LuRu2GeC (Cmcm)

LuRu2GeC was modelled from YRu2GeC (Cmcm; itself a constructed crystal) by replacing Y by Lu.

PBEsol: plane-wave DFT, gave the structure
HSE06: hybrid DFT, relaxed for itself
PET-OMat-S: machine-learned potential, relaxed for itself

Computing times, on virtual CPUs of a shared AMD EPYC server
Method | k-points | One run
PBEsol | 9×9×4 | 98 s on 1 CPU
r2SCAN | 9×9×4 | 87 s on 1 CPU
HSE06 | 9×9×4 | 57 s on 8 CPUs
PET-OMat-S | n/a | under 1 s on 1 CPU
One run is the wall time to compute the 10-atom cell from scratch, at fixed geometry with those k-points, plus any analysis of its bands, orbitals and charges, which differs between methods.

The formation energy's elemental references include diamond-cubic C. HSE06 tends to make a metal's bands too wide and its moments too large, so a GGA is often nearer to measurement. The density of states is a broadened average over interpolated bands, and can be 20% or more from the value at the Fermi level itself.

Property | Method and value
Formation energy (eV/atom) | PBEsol gives −0.444, HSE06 gives −0.560, PET-OMat-S gives −0.457
Volume per atom (Å³) | PBEsol gives 14.92, HSE06 gives 15.08, PET-OMat-S gives 15.40
Bulk modulus (GPa) | PET-OMat-S gives 169
Density of states at E_F (states/eV per atom) | PBEsol gives 0.50, HSE06 gives 0.37

It has no band gap in PBEsol, and the states at the Fermi level are mainly Ru d. It has none in HSE06 either.

At 0 K, PET-OMat-S finds no imaginary vibration in a supercell of 80 atoms.

The crystal is orthorhombic (Cmcm). Its primitive cell in JSON:
{"lattice_angstrom": [[1.8705, -5.5558, 0.0], [1.8705, 5.5558, 0.0], [0.0, 0.0, 7.1805]], "species": ["C", "C", "Ge", "Ge", "Lu", "Lu", "Ru", "Ru", "Ru", "Ru"], "fractional": [[0.0, 0.0, 0.0], [0.0, 0.0, 0.5], [0.2636, 0.7364, 0.25], [0.7364, 0.2636, 0.75], [0.543, 0.457, 0.25], [0.457, 0.543, 0.75], [0.8392, 0.1608, 0.056], [0.1608, 0.8392, 0.944], [0.1608, 0.8392, 0.556], [0.8392, 0.1608, 0.444]]}